Relaxed point defects in ZrScCu2GeSi (I4mm)

Each is one defect in a periodic cell, named by the atoms that it adds and removes. Nearby atoms may have rearranged, and its site needn't be the most stable one. Unless it was free, the lattice is the bulk crystal's, which may come from another functional.

One Sc vacancy (Cu18Ge9Sc8Si9Zr9), relaxed in r2SCAN:
53
Lattice="5.6743 5.6743 6.7038 5.6743 -5.6743 6.7038 22.697 0 13.4076" pbc="T T T"
Ge 7.57 0 5.024
Cu 5.674 -3.768 6.702
Cu 7.587 -1.897 6.695
Cu 5.674 0 6.704
Cu 9.447 0 6.678
Cu 7.587 1.897 6.695
Cu 5.674 3.768 6.702
Si 11.349 0 8.225
Si 7.57 -3.779 8.286
Si 7.568 0 8.3
Si 7.57 3.779 8.286
Zr 9.472 -1.877 8.939
Zr 13.225 -1.877 8.939
Zr 9.472 1.877 8.939
Zr 13.225 1.877 8.939
Sc 11.349 -3.802 11.113
Sc 15.151 0 11.113
Sc 11.349 3.802 11.113
Ge 17.023 -1.896 11.728
Ge 13.167 -1.818 11.735
Ge 13.167 1.818 11.735
Ge 17.023 1.896 11.728
Cu 17.023 -3.773 13.382
Cu 15.125 -1.913 13.399
Cu 18.92 -1.913 13.399
Cu 13.255 0 13.405
Cu 17.023 0 13.408
Cu 20.791 0 13.405
Cu 15.125 1.913 13.399
Cu 18.92 1.913 13.399
Cu 17.023 3.773 13.382
Si 17.023 -1.894 15.004
Si 20.802 -1.895 14.99
Si 17.023 1.894 15.004
Si 20.802 1.895 14.99
Zr 15.134 0 15.636
Zr 18.912 0 15.636
Zr 22.697 0 15.644
Sc 20.79 -1.907 17.8
Sc 24.604 -1.907 17.8
Sc 20.79 1.907 17.8
Sc 24.604 1.907 17.8
Ge 26.553 -3.856 18.439
Ge 22.697 0 18.428
Ge 26.475 0 18.432
Ge 26.553 3.856 18.439
Cu 26.459 -1.897 20.102
Cu 24.599 0 20.086
Cu 26.459 1.897 20.102
Si 26.478 0 21.707
Zr 28.371 -1.889 22.34
Zr 28.371 1.889 22.34
Sc 30.243 0 24.52

One Zr vacancy (Cu18Ge9Sc9Si9Zr8), relaxed in r2SCAN:
53
Lattice="5.6743 5.6743 6.7038 5.6743 -5.6743 6.7038 22.697 0 13.4076" pbc="T T T"
Ge 7.574 0 5.017
Cu 7.591 -1.881 6.696
Cu 5.674 0 6.696
Cu 9.449 0 6.717
Cu 7.591 1.881 6.696
Si 7.537 -3.812 8.254
Si 7.576 0 8.304
Si 11.349 0 8.289
Si 7.537 3.812 8.254
Zr 9.446 -1.902 8.943
Zr 9.446 1.902 8.943
Sc 11.349 -3.782 11.104
Sc 11.349 0 11.085
Sc 15.13 0 11.104
Sc 11.349 3.782 11.104
Ge 17.023 -1.9 11.721
Ge 17.023 1.9 11.721
Ge 13.234 -1.885 11.758
Ge 13.234 1.885 11.758
Cu 17.023 -3.775 13.421
Cu 15.142 -1.916 13.4
Cu 18.904 -1.916 13.4
Cu 13.268 0 13.429
Cu 17.023 0 13.4
Cu 20.778 0 13.429
Cu 15.142 1.916 13.4
Cu 18.904 1.916 13.4
Cu 17.023 3.775 13.421
Si 17.023 -1.902 15.008
Si 20.835 -1.862 14.958
Si 17.023 1.902 15.008
Si 20.835 1.862 14.958
Zr 18.925 -3.772 15.647
Zr 15.159 0 15.63
Zr 18.886 0 15.63
Zr 18.925 3.772 15.647
Sc 20.82 -1.877 17.807
Sc 24.574 -1.877 17.807
Sc 20.82 1.877 17.807
Sc 24.574 1.877 17.807
Ge 26.471 0 18.424
Ge 26.486 -3.789 18.462
Ge 22.697 0 18.49
Ge 26.486 3.789 18.462
Cu 28.371 -3.755 20.133
Cu 26.455 -1.881 20.103
Cu 24.596 0 20.125
Cu 26.455 1.881 20.103
Cu 28.371 3.755 20.133
Si 26.469 0 21.712
Zr 28.371 -1.863 22.334
Zr 28.371 1.863 22.334
Sc 30.264 0 24.512

One Cu vacancy (Cu17Ge9Sc9Si9Zr9), relaxed in r2SCAN:
53
Lattice="5.6743 5.6743 6.7038 5.6743 -5.6743 6.7038 22.697 0 13.4076" pbc="T T T"
Zr 3.785 -0.001 2.24
Ge 7.563 -0.007 5.036
Cu 7.628 -1.885 6.699
Cu 5.674 -0.006 6.704
Cu 9.471 0.021 6.7
Cu 7.561 1.891 6.699
Cu 5.674 3.789 6.704
Si 7.568 -3.783 8.261
Si 7.565 -0.003 8.292
Si 11.349 0.009 8.314
Si 7.565 3.786 8.292
Zr 9.46 -1.89 8.943
Zr 13.237 -1.89 8.943
Zr 9.445 1.891 8.954
Zr 13.252 1.891 8.954
Sc 11.349 -3.783 11.121
Sc 11.349 0.028 11.135
Sc 15.133 0.003 11.097
Sc 11.349 3.755 11.135
Ge 13.237 -1.884 11.74
Ge 17.023 -1.897 11.711
Ge 17.023 1.891 11.724
Ge 13.234 1.891 11.776
Cu 17.023 -3.783 13.401
Cu 15.145 -1.912 13.404
Cu 18.9 -1.912 13.404
Cu 13.302 -0.006 13.403
Cu 17.023 -0.007 13.406
Cu 20.743 -0.006 13.403
Cu 15.153 1.891 13.407
Cu 18.892 1.891 13.407
Cu 17.023 3.789 13.406
Si 17.023 -1.901 15.018
Si 20.806 -1.888 14.995
Si 17.023 1.891 15.016
Si 20.803 1.891 14.965
Zr 18.912 -0.001 15.647
Zr 22.697 0.03 15.605
Sc 20.807 -1.895 17.8
Sc 24.587 -1.895 17.8
Sc 20.791 1.891 17.808
Sc 24.603 1.891 17.808
Ge 22.697 0.006 18.414
Ge 26.483 -0.007 18.444
Ge 26.483 3.79 18.444
Ge 26.486 -3.783 18.48
Cu 26.417 -1.885 20.107
Cu 24.574 0.021 20.108
Cu 26.485 1.891 20.107
Si 26.481 -0.003 21.699
Zr 28.371 -1.922 22.309
Zr 28.371 1.891 22.338
Sc 30.261 0.003 24.504

One Ge vacancy (Cu18Ge8Sc9Si9Zr9, net moment 0.8 μB), relaxed in r2SCAN:
53
Lattice="5.6743 5.6743 6.7038 5.6743 -5.6743 6.7038 22.697 0 13.4076" pbc="T T T"
Ge 7.588 0 5.035
Cu 5.674 -3.785 6.685
Cu 7.58 -1.886 6.699
Cu 5.674 0 6.697
Cu 9.474 0 6.691
Cu 7.58 1.886 6.699
Cu 5.674 3.785 6.685
Si 11.349 0 8.214
Si 7.558 -3.791 8.294
Si 7.557 0 8.316
Si 7.558 3.791 8.294
Zr 9.449 -1.899 8.934
Zr 9.449 1.899 8.934
Sc 11.349 -3.786 11.111
Sc 11.349 0 11.072
Sc 15.134 0 11.111
Sc 11.349 3.786 11.111
Ge 13.247 -1.899 11.725
Ge 17.023 -1.913 11.739
Ge 13.247 1.899 11.725
Ge 17.023 1.913 11.739
Cu 17.023 -3.799 13.395
Cu 15.137 -1.906 13.403
Cu 18.909 -1.906 13.403
Cu 13.238 0 13.389
Cu 17.023 0 13.401
Cu 20.807 0 13.389
Cu 15.137 1.906 13.403
Cu 18.909 1.906 13.403
Cu 17.023 3.799 13.395
Si 17.023 -1.883 15.02
Si 20.814 -1.883 14.998
Si 17.023 1.883 15.02
Si 20.814 1.883 14.998
Zr 18.922 -3.775 15.638
Zr 15.126 0 15.637
Zr 18.919 0 15.637
Zr 22.697 0 15.592
Zr 18.922 3.775 15.638
Sc 20.839 -1.858 17.8
Sc 24.555 -1.858 17.8
Sc 20.839 1.858 17.8
Sc 24.555 1.858 17.8
Ge 26.472 -3.775 18.429
Ge 26.458 0 18.442
Ge 26.472 3.775 18.429
Cu 26.465 -1.886 20.106
Cu 24.572 0 20.099
Cu 26.465 1.886 20.106
Si 26.488 0 21.724
Zr 28.371 -1.897 22.341
Zr 28.371 1.897 22.341
Sc 30.26 0 24.518

One Si vacancy (Cu18Ge9Sc9Si8Zr9), relaxed in r2SCAN:
53
Lattice="5.6743 5.6743 6.7038 5.6743 -5.6743 6.7038 22.697 0 13.4076" pbc="T T T"
Ge 7.565 0 5.01
Cu 7.567 -1.889 6.694
Cu 5.674 0 6.696
Cu 9.469 0 6.726
Cu 7.567 1.889 6.694
Si 7.576 -3.772 8.3
Si 7.581 0 8.282
Si 7.576 3.772 8.3
Zr 9.475 -1.874 8.94
Zr 13.222 -1.874 8.94
Zr 9.475 1.874 8.94
Zr 13.222 1.874 8.94
Sc 11.349 -3.792 11.098
Sc 15.14 0 11.098
Sc 11.349 3.792 11.098
Sc 11.349 0 11.15
Ge 13.233 -1.885 11.727
Ge 17.023 -1.891 11.714
Ge 13.233 1.885 11.727
Ge 17.023 1.891 11.714
Cu 17.023 -3.794 13.429
Cu 15.134 -1.892 13.398
Cu 18.912 -1.892 13.398
Cu 13.239 0 13.414
Cu 17.023 0 13.4
Cu 20.807 0 13.414
Cu 15.134 1.892 13.398
Cu 18.912 1.892 13.398
Cu 17.023 3.794 13.429
Si 17.023 -1.906 14.986
Si 20.795 -1.902 15.004
Si 17.023 1.906 14.986
Si 20.795 1.902 15.004
Zr 15.134 0 15.636
Zr 18.912 0 15.636
Zr 22.697 0 15.654
Sc 20.805 -1.892 17.81
Sc 24.589 -1.892 17.81
Sc 20.805 1.892 17.81
Sc 24.589 1.892 17.81
Ge 26.487 -3.79 18.431
Ge 26.481 0 18.418
Ge 26.487 3.79 18.431
Ge 22.697 0 18.518
Cu 28.371 -3.784 20.118
Cu 26.479 -1.889 20.102
Cu 24.577 0 20.133
Cu 26.479 1.889 20.102
Cu 28.371 3.784 20.118
Si 26.465 0 21.69
Zr 28.371 -1.889 22.34
Zr 28.371 1.889 22.34
Sc 30.254 0 24.506
